Relaxed structures: amorphous Al37La37Hf26 oxide

A learned potential made each cell by melting and quenching, and DFT then relaxed it at 0 K.

A cell of the glass, with its volume free (Al14Hf10La14O62), relaxed in r2SCAN+rVV10:
100
Lattice="11.1295 0 0 0 11.1295 0 0 0 11.1295" pbc="T T T"
O 7.25 2.012 0.127
La 3.001 0.906 0.549
Al 2.144 4.614 0.723
O 10.075 1.15 0.774
Al 10.728 5.951 0.846
O 2.326 9.333 0.922
La 8.92 3.16 0.97
Al 0.651 8.802 0.963
O 0.407 4.327 1.056
O 6.495 4.787 1.298
O 7.652 10.523 1.413
Hf 6.212 0.9 1.481
O 4.831 2.419 1.641
O 4.527 7.748 1.581
O 4.594 10.682 1.648
La 6.868 7.072 1.656
O 0.485 7.205 1.717
O 9.225 5.63 1.85
Al 3.725 9.251 2.01
O 10.703 9.754 1.974
O 1.456 1.68 2.249
O 2.724 4.599 2.407
Hf 10.881 0.576 2.542
O 7.382 2.245 2.774
Al 7.852 10.311 3.132
Hf 1.094 3.489 3.155
La 5.689 3.814 3.244
O 10.26 2.514 3.26
Al 9.369 5.127 3.529
O 6.402 0.083 3.576
O 7.833 8.639 3.604
O 2.977 8.987 3.553
O 9.189 0.143 3.797
O 11.06 4.987 3.811
La 3.434 6.699 3.9
La 10.669 7.995 3.895
O 5.923 6.66 3.975
O 0.81 10.871 4.189
O 8.208 4.116 4.442
Hf 8.632 2.025 4.504
Al 2.413 10.262 4.6
O 9.088 6.415 4.664
Al 6.67 8.04 4.825
O 3.586 0.372 4.888
O 1.647 3.338 5.029
O 4.842 2.691 5.221
O 1.314 6.858 5.168
Hf 5.494 0.154 5.342
O 5.743 9.354 5.528
Al 8.008 5.564 5.824
O 7.104 1.567 5.889
O 3.822 7.144 6.029
O 10.277 8.602 6.029
O 2.037 9.591 6.134
O 9.674 1.795 6.225
La 0.163 4.928 6.294
O 6.427 4.917 6.345
O 7.512 7.406 6.336
La 10.935 10.821 6.409
La 2.817 2.123 6.552
O 8.411 10.275 6.764
Hf 5.873 3.105 6.866
Hf 1.986 7.753 6.862
Al 8.779 8.559 6.94
O 9.074 4.877 7.075
O 5.119 0.773 7.377
Hf 8.197 0.906 7.726
O 1.467 0.718 7.832
La 5.473 6.771 7.766
O 0.534 6.588 7.87
O 4.304 3.636 8.001
O 1.526 3.782 7.982
O 7.347 2.864 8.29
O 3.08 6.807 8.364
O 1.01 9.022 8.381
Al 8.459 4.263 8.613
O 9.244 8.043 8.576
O 9.875 0.598 8.715
Al 1.684 10.53 9.035
Hf 5.282 10.74 9.041
Hf 2.863 4.903 9.083
Al 11.011 7.722 9.119
O 5.454 8.682 9.092
O 7.289 10.987 9.17
O 7.568 5.638 9.279
La 0.252 2.232 9.515
O 3.339 10.209 9.469
O 9.531 3.552 9.778
O 4.697 5.589 9.833
Al 8.594 6.94 9.858
O 10.226 6.367 10.323
O 1.141 0.327 10.43
La 3.6 7.886 10.425
O 5.078 0.92 10.526
La 5.579 3.521 10.602
O 11.012 8.801 10.56
O 2.798 3.427 10.676
O 2.102 5.953 10.728
La 9.104 10.311 10.709
O 7.99 7.995 11.082

A cell of the glass, with its volume free (Al14Hf10La14O62), relaxed in r2SCAN+rVV10:
100
Lattice="11.0545 0 0 0 11.0545 0 0 0 11.0545" pbc="T T T"
O 10.979 6.974 0.042
Al 7.075 9.269 0.083
O 3.261 1.406 0.37
O 7.955 7.708 0.411
O 7.717 10.873 0.353
O 8.773 2.284 0.659
Al 4.491 2.582 0.807
O 6.145 2.189 0.908
La 1.643 8.471 0.929
La 10.476 3.728 0.973
O 10.359 9.278 1.001
La 3.519 5.487 1.135
O 5.742 5.976 1.35
O 5.853 8.987 1.303
O 3.437 9.997 1.286
O 0.756 1.665 1.692
O 8.595 5.385 1.855
Hf 2.454 0.623 2.144
O 3.71 3.198 2.239
Hf 6.964 7.322 2.26
La 7.389 1.185 2.569
Al 4.6 9.345 2.58
O 9.602 0.353 2.944
O 8.514 8.536 2.907
O 1.251 10.152 2.959
O 0.587 7.646 3.097
Hf 10.246 9.49 3.06
O 10.719 4.179 3.273
O 3.276 8.277 3.256
O 4.541 10.991 3.256
O 2.83 5.392 3.446
O 5.795 8.392 3.657
Hf 8.731 5.006 3.803
O 2.353 1.507 4.007
O 7.242 6.328 4.026
O 7.946 3.182 4.067
La 10.853 1.895 4.213
O 5.396 2.21 4.23
Al 1.789 8.724 4.152
Hf 3.525 3.459 4.257
Hf 0.886 5.825 4.271
Al 5.274 0.529 4.751
La 4.578 6.79 4.831
O 6.968 11.039 4.771
O 10.254 9.336 5.033
O 5.059 4.481 5.069
O 10.065 5.842 5.111
La 7.839 8.61 5.162
Al 6.529 3.339 5.269
O 1.679 4.191 5.304
O 1.582 7.331 5.413
O 2.071 9.971 5.537
Al 2.576 0.809 5.667
O 9.304 1.235 6.108
O 4.226 11.032 6.098
O 3.314 2.455 6.157
Al 7.665 0.614 6.335
O 7.406 4.634 6.348
O 1.05 1.463 6.355
O 6.569 1.995 6.53
O 6.473 7.44 6.674
O 3.894 7.912 6.693
Al 3.402 9.542 6.677
Al 1.661 3.204 6.783
O 9.167 7.676 7.058
La 0.116 8.652 7.05
O 7.657 10.105 7.165
O 10.934 3.446 7.267
Al 6.49 5.807 7.346
La 9.511 5.295 7.46
Hf 10.385 1.554 7.781
O 4.952 5.231 7.885
La 4.892 2.789 8.066
O 0.118 10.785 8.202
O 2.432 3.833 8.282
Hf 7.663 8.433 8.297
O 2.698 9.623 8.291
O 0.636 6.416 8.373
La 3.084 6.447 8.394
O 7.511 6.31 8.733
O 2.818 1.189 8.821
O 8.863 1.197 9.026
Al 1.668 10.912 8.962
O 5.624 0.961 9.44
O 6.913 3.401 9.395
O 9.208 8.894 9.544
O 6.237 9.059 9.615
O 0.349 2.039 9.748
O 9.762 4.883 9.928
Al 0.264 5.728 9.946
Hf 2.188 2.783 9.99
Hf 7.314 1.651 10.232
La 4.262 10.377 10.179
O 4.06 3.741 10.594
O 3.059 7.152 10.6
O 1.444 10.406 10.619
O 1.371 4.585 10.811
La 7.383 5.129 10.76
La 10.236 0.311 11.006
Al 9.635 8.06 11.018

A cell of the glass, with its volume free (Al14Hf10La14O62), relaxed in r2SCAN+rVV10:
100
Lattice="11.0707 0 0 0 11.0707 0 0 0 11.0707" pbc="T T T"
Hf 10.896 8.179 0.024
O 0.03 10.215 0.069
O 5.489 5.173 0.2
O 1.477 6.925 0.152
O 8.885 8.393 0.326
O 10.267 4.974 0.706
Al 7.98 2.255 0.876
O 2.796 4.3 0.88
O 5.062 10.546 0.965
O 9.586 1.647 1.246
O 3.252 8.6 1.249
La 8.078 6.063 1.275
Hf 5.104 1.43 1.448
Al 4.411 4.676 1.483
Hf 0.089 0.525 1.637
O 6.335 7.649 1.593
O 2.097 0.026 1.78
O 7.837 3.714 1.889
La 7.326 9.831 1.982
O 11 7.96 2.094
O 7.003 1.161 2.224
La 1.822 6.447 2.283
O 4.807 3.26 2.437
O 4.154 6.164 2.419
Hf 3.532 9.966 2.692
La 10.26 3.691 2.822
O 10.002 10.446 2.842
Al 5.381 7.282 3.011
O 4.284 0.743 3.263
O 0.544 1.705 3.262
O 9.07 5.608 3.391
Al 10.089 8.769 3.367
O 8.426 8.214 3.604
O 5.218 8.97 3.569
O 1.593 4.421 3.656
La 6.782 3.085 3.972
La 2.747 2.386 4.091
O 6.088 6.259 4.247
O 2.396 9.469 4.219
O 9.042 2.491 4.642
Hf 8.047 6.48 4.815
O 1.469 6.855 4.757
O 10.736 8.999 5.036
La 10.548 0.603 5.062
Al 1.163 5.207 5.198
Al 1.388 8.507 5.244
O 8.427 10.546 5.366
O 10.699 4.484 5.475
O 6.368 1.284 5.572
O 4.577 3.308 5.589
O 7.631 4.656 5.734
La 5.43 9.652 5.863
O 1.494 1.573 5.984
O 7.096 7.911 6.329
La 4.637 5.642 6.37
O 9.305 6.936 6.399
Al 7.704 0.65 6.486
Hf 9.288 3.593 6.467
O 4.157 7.903 6.489
Al 5.12 1.982 6.613
O 2.148 4.789 6.587
Hf 8.946 8.982 6.567
O 4.004 0.633 6.914
O 1.744 8.865 6.934
O 8.941 1.662 7.183
Al 2.399 1.162 7.42
O 10.275 10.242 7.51
O 7.019 10.48 7.522
Al 1.396 3.878 7.869
Al 3.173 8.28 7.894
Hf 7.907 6.548 8.031
O 5.885 2.249 8.143
O 10.791 3.354 8.103
O 8.657 4.671 8.075
Al 0.734 9.698 8.091
O 6.015 5.881 8.178
O 2.54 2.643 8.434
O 1.465 0.165 8.526
O 8.688 8.377 8.541
O 3.014 6.763 8.757
O 3.926 9.42 9.013
La 5.824 0.106 9.439
La 9.987 1.125 9.405
O 10.709 6.623 9.443
O 1.117 8.655 9.434
O 1.347 4.678 9.499
Al 1.448 6.515 9.529
La 6.603 3.904 9.56
Hf 10 4.725 9.803
O 8.185 5.904 10.033
Al 8.098 9.133 9.987
O 6.407 8.841 10.077
O 8.189 10.878 10.202
O 8.768 3.02 10.28
Hf 2.314 3.004 10.534
La 4.753 7.499 10.736
La 2.491 10.46 10.651
O 3.762 1.657 10.872
O 0.86 1.816 11.002
O 6.437 1.993 11.011

A cell of the glass, with its volume free (Al14Hf10La14O62), relaxed in r2SCAN+rVV10:
100
Lattice="11.1195 0 0 0 11.1195 0 0 0 11.1195" pbc="T T T"
O 1.883 4.762 0.118
O 10.265 5.945 0.085
O 2.132 2.057 0.185
La 10.079 8.284 0.155
Al 7.024 3.441 0.25
O 2.606 7.636 0.359
Hf 6.284 6.777 0.496
O 1.202 9.995 0.607
O 6.314 10.557 0.634
La 4.433 1.152 0.653
O 8.617 2.963 0.761
Al 0.401 5.296 1.059
O 4.467 5.763 1.087
O 7.808 7.912 1.09
O 10.54 1.128 1.473
O 5.936 2.952 1.546
O 0.049 3.803 1.874
Al 9.844 2.716 1.99
O 5.404 7.845 2.175
O 1.049 6.331 2.286
Hf 6.893 9.405 2.252
O 8.481 10.737 2.294
La 2.18 8.698 2.44
O 10.612 8.816 2.482
O 6.664 5.46 2.569
O 3.61 1.39 2.757
La 2.244 3.304 2.751
Al 4.699 6.234 2.874
Hf 10.517 10.673 2.963
Al 5.934 3.818 3.057
O 1.352 10.837 3.224
O 4.379 4.49 3.53
O 9.29 2.517 3.644
O 6.053 10.622 3.596
O 3.176 6.578 3.83
Al 7.259 6.603 3.84
Al 1.419 6.265 3.992
O 7.597 8.351 3.964
Hf 2.847 0.432 4.398
La 7.793 0.799 4.436
O 3.405 9.503 4.401
O 6.38 2.865 4.485
O 0.793 4.768 4.635
O 8.682 5.986 4.599
O 5.65 6.641 4.584
O 1.122 7.902 4.568
O 1.847 2.174 4.66
O 9.894 10.574 4.84
La 9.856 8.047 5.27
La 9.691 4.181 5.367
La 5.632 9.166 5.379
Hf 4.116 5.79 5.661
O 4.294 1.029 5.756
Al 5.212 2.524 5.772
Al 2.254 8.812 5.762
O 4.06 3.793 6.181
O 2.011 10.616 6.199
O 3.78 7.843 6.392
O 6.918 11.062 6.443
La 1.717 3.47 6.623
O 2.292 5.807 6.628
O 0.911 8.453 6.942
O 10.312 6.226 7.033
O 0.061 1.826 7.095
O 9.102 9.099 7.202
O 6.066 2.459 7.315
O 5.323 5.805 7.308
O 6.368 8.329 7.545
La 10.873 10.555 7.47
O 9.178 3.693 7.644
La 3.28 0.469 7.933
Hf 0.909 6.634 7.884
Hf 6.902 0.827 8.194
Al 10.072 2.359 8.333
Hf 4.71 7.506 8.295
Al 7.871 8.745 8.389
O 8.852 1.12 8.568
O 3.54 9.133 8.61
La 5.02 4.007 8.73
O 2.885 2.882 8.818
O 0.788 4.705 8.768
O 5.163 0.238 9.17
La 9.204 5.389 9.238
O 1.487 10.927 9.247
O 7.276 10.128 9.364
O 3.797 6.026 9.472
O 8.534 7.525 9.464
O 0.75 7.844 9.535
O 11.074 2.403 9.838
Al 1.532 3.433 9.952
O 6.564 2.297 10.093
O 5.598 8.049 10.2
Hf 2.262 9.133 10.178
Al 5.555 9.891 10.237
O 10.137 10.589 10.328
O 6.87 5.051 10.618
Hf 0.639 0.659 10.944
La 8.363 0.593 11.103
Al 3.13 6.04 11.098
O 3.88 10.131 11.067

A cell of the glass, with its volume free (Al14Hf10La14O62), relaxed in r2SCAN+rVV10:
100
Lattice="11.096 0 0 0 11.096 0 0 0 11.096" pbc="T T T"
O 4.769 1.433 0.148
Hf 0.67 5.27 0.066
O 4.039 4.032 0.48
O 9.925 4.087 0.523
La 2.983 10.461 0.467
O 10.162 6.618 0.759
O 9.4 10.997 0.845
Al 0.921 2.141 0.875
O 5.997 7.059 1.045
O 1.872 6.36 1.118
La 6.398 4.467 1.193
O 1.374 3.814 1.27
O 3.595 8.496 1.471
O 6.938 0.334 1.738
Hf 10.142 9.262 1.713
Al 5.389 1.088 1.762
O 8.198 8.515 1.839
O 2.27 1.516 1.879
O 1.052 9.761 1.912
O 10.61 2.006 2.168
Al 9.735 3.552 2.178
Hf 3.28 3.452 2.317
O 4.356 10.891 2.377
Hf 8.659 0.888 2.545
O 8.117 2.959 2.508
Al 9.511 6.407 2.47
Al 6.844 7.548 2.499
O 5.149 2.574 2.656
O 7.792 6.081 2.811
La 2.004 7.708 2.862
O 4.289 5.122 2.985
O 10.279 4.929 3.076
O 10.509 7.713 3.184
O 9.863 10.447 3.33
La 0.936 0.6 3.605
O 5.928 8.444 3.754
Hf 4.591 10.054 4.112
O 2.622 3.54 4.24
O 8.492 1.188 4.538
O 5.879 0.279 4.717
Al 3.799 4.98 4.71
O 2.21 6.103 4.737
La 6.741 2.664 4.88
O 2.975 0.109 5
La 0.475 4.515 5.027
O 3.117 8.726 4.956
O 0.44 2.263 5.185
La 9.973 8.781 5.313
O 0.43 10.524 5.569
O 4.72 3.756 5.795
O 4.434 6.354 5.77
O 8.708 6.813 5.772
Al 2.048 9.903 5.942
O 8.733 3.598 6.038
Al 2.808 7.24 5.992
La 6.511 7.615 5.964
O 8.024 9.685 6.089
Al 6.694 10.806 6.189
La 2.832 2.154 6.427
O 1.13 8.155 6.427
La 9.901 1.272 6.491
O 5.38 9.659 6.75
O 6.864 1.251 6.977
Hf 8.817 5.254 7.022
O 2.172 4.404 7.122
O 10.816 5.381 7.109
O 6.819 5.823 7.473
O 2.605 10.03 7.603
O 0.998 1.641 7.727
O 3.107 7.358 7.763
La 4.421 5.019 7.916
Al 1.023 5.115 8.305
Hf 4.282 9.082 8.421
Hf 1.212 8.561 8.469
O 10.904 9.997 8.468
O 4.353 2.735 8.744
O 9.199 1.626 8.777
O 8.583 4.925 9.043
O 5.611 7.662 9.075
La 6.41 1.273 9.25
Al 6.958 6.269 9.221
Al 0.887 2.229 9.297
O 0.138 6.86 9.311
O 0.177 3.875 9.365
O 7.902 10.527 9.542
O 2.192 5.355 9.698
O 8.171 7.407 9.806
O 4.991 10.282 9.833
Hf 9.176 3.277 9.949
O 2.655 8.753 9.886
Hf 9.785 10.928 9.914
O 5.845 5.217 10.057
Al 9.832 7.399 10.286
O 2.195 2.066 10.437
Al 3.83 2.697 10.426
O 10.945 1.533 10.602
O 7.439 2.835 10.727
O 10.251 9.03 10.742
La 3.877 6.706 11.046
La 6.839 9.114 10.966

A cell of the glass, with its volume free (Al14Hf9La14O60), relaxed in r2SCAN+rVV10:
97
Lattice="11.0049 0 0 0 11.0049 0 0 0 11.0049" pbc="T T T"
O 9.856 4.56 0.38
O 7.002 4.074 0.48
La 5.196 9.159 0.457
O 10.541 9.997 0.521
Hf 3.343 1.923 0.602
O 1.469 5.656 0.642
O 8.249 1.876 0.798
O 3.306 10.936 0.828
O 4.36 6.804 0.925
O 1.743 8.421 0.864
O 1.435 2.571 1.057
O 4.365 3.674 1.084
Al 2.601 6.906 1.103
O 10.043 7.218 1.133
Al 10.869 5.664 1.324
La 10.38 1.295 1.408
Hf 6.419 2.11 1.462
La 7.668 6.183 1.496
Al 0.106 8.6 1.46
O 7.307 8.466 1.607
O 6.074 0.266 2.074
O 3.561 2 2.744
Al 4.492 3.739 2.882
O 2.702 6.943 2.888
O 4.819 8.918 2.899
O 0.959 0.292 3.03
O 0.187 5.337 3.021
O 5.712 5.292 2.953
O 0.058 8.652 3.206
La 3.355 10.733 3.218
O 10.077 2.813 3.305
O 6.065 2.937 3.297
Hf 4.666 6.978 3.279
La 1.45 2.983 3.496
O 8.322 5.108 3.462
La 6.904 9.9 3.714
O 9.121 0.312 3.819
O 3.291 4.319 4.054
Al 6.878 4.321 4.169
Al 9.918 4.861 4.16
Hf 10.787 10.273 4.311
La 1.298 7.125 4.605
O 6.848 7.406 4.574
O 4.981 10.986 4.836
Hf 9.493 1.977 5.1
O 7.95 3.205 5.17
O 9.892 6.404 5.215
O 4.317 6.884 5.184
O 10.969 3.958 5.324
Al 8.41 7.339 5.417
O 0.328 0.997 5.501
O 9.101 9.001 5.591
O 6.036 4.855 5.689
O 1.093 9.539 5.694
Al 5.925 6.666 6.115
La 3.561 4.842 6.392
O 8.463 0.687 6.502
O 6.569 9.5 6.536
Al 1.346 0.041 6.648
Hf 4.809 10.441 6.707
O 1.909 6.533 6.753
Al 8.204 9.971 6.823
O 2.966 0.711 6.932
O 3.567 8.974 6.907
Al 0.168 3.752 7.038
O 7.622 6.814 6.967
O 9.861 2.589 7.179
La 6.782 2.915 7.164
O 1.817 3.223 7.399
O 4.979 6.482 7.675
La 10.712 7.233 7.657
O 4.518 3.281 7.836
O 5.499 0.814 8.012
Al 3.156 2.145 7.984
O 0.532 0.182 8.192
Hf 3.163 7.537 8.247
O 10.853 4.949 8.251
Hf 9.687 0.989 8.371
O 9.031 10.003 8.381
Al 7.662 6.338 8.711
O 7.571 4.545 8.836
O 1.293 8.239 8.832
O 7.772 1.784 9.125
O 9.152 7.089 9.239
O 2.988 5.655 9.282
Al 6.324 0.79 9.545
O 2.704 1.971 9.677
O 3.742 8.847 9.677
La 1.21 4.071 9.924
O 10.246 2.139 9.975
La 5.055 5.127 10.116
O 6.707 6.87 10.134
La 1.794 10.08 10.064
O 6.739 10.238 10.136
Hf 8.533 3.412 10.348
La 8.582 8.916 10.514
O 5.372 1.674 10.754
